Relaxed point defects in LaCuSe2 (P21/c)

Each is one defect in a periodic cell, named by the atoms that it adds and removes. Nearby atoms may have rearranged, and its site needn't be the most stable one. Unless it was free, the lattice is the bulk crystal's, which may come from another functional.

One interstitial H atom (Cu12HLa12Se24, charge +1), relaxed in r2SCAN:
49
Lattice="-6.8528 -7.5939 0.009 0.9048 -7.5939 -7.1873 5.9481 -7.5939 7.1783" pbc="T T T"
La -3.915 -14.849 -5.692
Se 0.146 -8.445 -5.535
La -1.423 -10.989 -4.999
Cu 0.027 -13.953 -3.889
Cu 0.058 -6.371 -3.816
Se -2.383 -13.432 -3.567
Se -3.565 -9.349 -3.576
Se -3.531 -16.916 -3.537
Cu 0.926 -8.812 -3.221
La 2.395 -11.775 -2.116
La -4.402 -11.764 -2.042
Se -0.354 -10.518 -1.957
Se -0.314 -2.956 -1.975
Se -0.28 -18.006 -1.909
Cu -0.936 -20.276 -1.78
Se 0.84 -14.31 -1.592
Se 0.879 -6.716 -1.573
La -1.943 -15.54 -1.402
La -1.907 -7.98 -1.442
Cu -0.392 -12.577 -0.325
Cu -0.386 -4.991 -0.313
Se 2.84 -17.271 0.042
Se 4.165 -13.095 0.012
Se -4.017 -9.676 0.047
Se 2.797 -9.669 0.025
Se -2.761 -5.524 0.028
Se -2.761 -13.098 0.068
Cu 0.472 -17.667 0.405
Cu 0.417 -10.195 0.378
Cu 0.435 -2.577 0.356
H 6.04 -12.807 0.976
La 1.924 -7.21 1.448
La 1.966 -14.79 1.46
Se -0.83 -8.449 1.623
Se -0.82 -16.04 1.656
Se 0.349 -19.875 1.868
Se 0.426 -12.226 1.996
Se 0.409 -4.66 2.01
La -2.352 -10.994 2.194
La 4.428 -10.931 2.19
Cu -0.84 -13.941 3.215
Se 3.618 -13.46 3.583
Se 2.395 -9.311 3.629
Se 3.573 -5.898 3.601
Cu 0.026 -8.769 3.882
Cu 0.02 -16.326 3.984
La 1.511 -11.792 5.083
Se -0.039 -14.357 5.554
La 4.052 -8.077 5.79

One interstitial H atom (Cu12HLa12Se24, charge -1), relaxed in r2SCAN:
49
Lattice="-6.8528 -7.5939 0.009 0.9048 -7.5939 -7.1873 5.9481 -7.5939 7.1783" pbc="T T T"
La -3.982 -14.806 -5.737
Se 0.119 -8.451 -5.671
La -1.448 -10.966 -5.066
Cu 0.037 -13.928 -3.917
Cu 0.059 -6.319 -3.904
Se -3.505 -16.908 -3.616
Se -2.35 -13.442 -3.599
Se -3.595 -9.307 -3.573
Cu 0.979 -8.708 -3.395
Se -0.359 -10.353 -2.296
La -4.423 -11.768 -2.126
La 2.304 -11.741 -2.138
Se -0.367 -18.126 -1.958
Se -0.365 -2.956 -1.981
Se 0.853 -14.39 -1.669
Se 0.888 -6.708 -1.616
La -1.891 -15.578 -1.484
La -1.894 -8.004 -1.468
Cu -0.375 -5.004 -0.357
Cu -0.463 -20.189 -0.295
Cu -0.35 -12.651 -0.302
H 0.993 -11.773 -0.209
Se 2.772 -17.262 0.015
Se -2.687 -13.104 0.01
Se 4.012 -13.093 0.006
Se -3.993 -9.703 0.028
Se 2.886 -9.603 -0.035
Se -2.747 -5.551 0.018
Cu 0.508 -10.212 0.198
Cu 0.468 -2.594 0.307
Cu 0.387 -17.776 0.354
La 1.919 -14.785 1.499
Se -0.728 -8.596 1.541
La 1.985 -7.225 1.454
Se -0.836 -16.075 1.638
Se 0.399 -19.841 1.995
Se 0.402 -4.694 1.953
La 4.468 -11.011 2.145
La -2.302 -11.065 2.2
Se 0.333 -12.455 2.381
Cu -0.968 -14.084 3.475
Se 3.622 -13.483 3.602
Se 2.382 -9.373 3.597
Se 3.522 -5.907 3.634
Cu -0.032 -16.459 3.931
Cu -0.012 -8.79 3.911
La 1.472 -11.836 5.092
Se -0.105 -14.362 5.725
La 3.982 -8.004 5.765

One interstitial H atom (Cu12HLa12Se24, atomic moments summing to 0.8 μB), loosely relaxed in r2SCAN:
49
Lattice="-6.8528 -7.5939 0.009 0.9048 -7.5939 -7.1873 5.9481 -7.5939 7.1783" pbc="T T T"
La -3.997 -14.801 -5.747
Se 0.1 -8.455 -5.624
La -1.461 -10.983 -5.057
Cu 0.036 -13.924 -3.893
Cu 0.041 -6.325 -3.902
Se -3.544 -16.895 -3.599
Se -2.352 -13.461 -3.607
Se -3.564 -9.31 -3.575
Cu 0.924 -8.733 -3.329
Se -0.367 -10.411 -2.168
La -4.423 -11.77 -2.125
La 2.365 -11.76 -2.148
Se -0.363 -18.12 -1.986
Se -0.352 -2.941 -1.973
Se 0.862 -14.386 -1.653
Se 0.868 -6.711 -1.61
La -1.911 -15.58 -1.47
La -1.928 -7.973 -1.451
Cu -0.429 -20.201 -0.321
Cu -0.386 -5.002 -0.343
Cu -0.303 -12.682 -0.225
H 1.009 -11.782 -0.218
Se 2.788 -17.274 0.006
Se -2.682 -13.093 0.003
Se 4.042 -13.102 0.007
Se -4.016 -9.69 0.023
Se 2.876 -9.625 -0.024
Se -2.765 -5.528 0.033
Cu 0.519 -10.266 0.237
Cu 0.396 -17.786 0.334
Cu 0.447 -2.588 0.329
La 2.003 -7.219 1.443
La 1.959 -14.815 1.487
Se -0.73 -8.582 1.541
Se -0.814 -16.069 1.627
Se 0.392 -19.845 1.983
Se 0.397 -4.694 1.971
La 4.478 -11.005 2.146
La -2.382 -11.033 2.191
Se 0.301 -12.404 2.257
Cu -0.971 -14.075 3.392
Se 3.598 -13.476 3.591
Se 2.386 -9.348 3.592
Se 3.527 -5.894 3.625
Cu -0.005 -16.458 3.916
Cu -0.008 -8.804 3.893
La 1.504 -11.802 5.078
Se -0.083 -14.337 5.648
La 3.996 -8.001 5.759
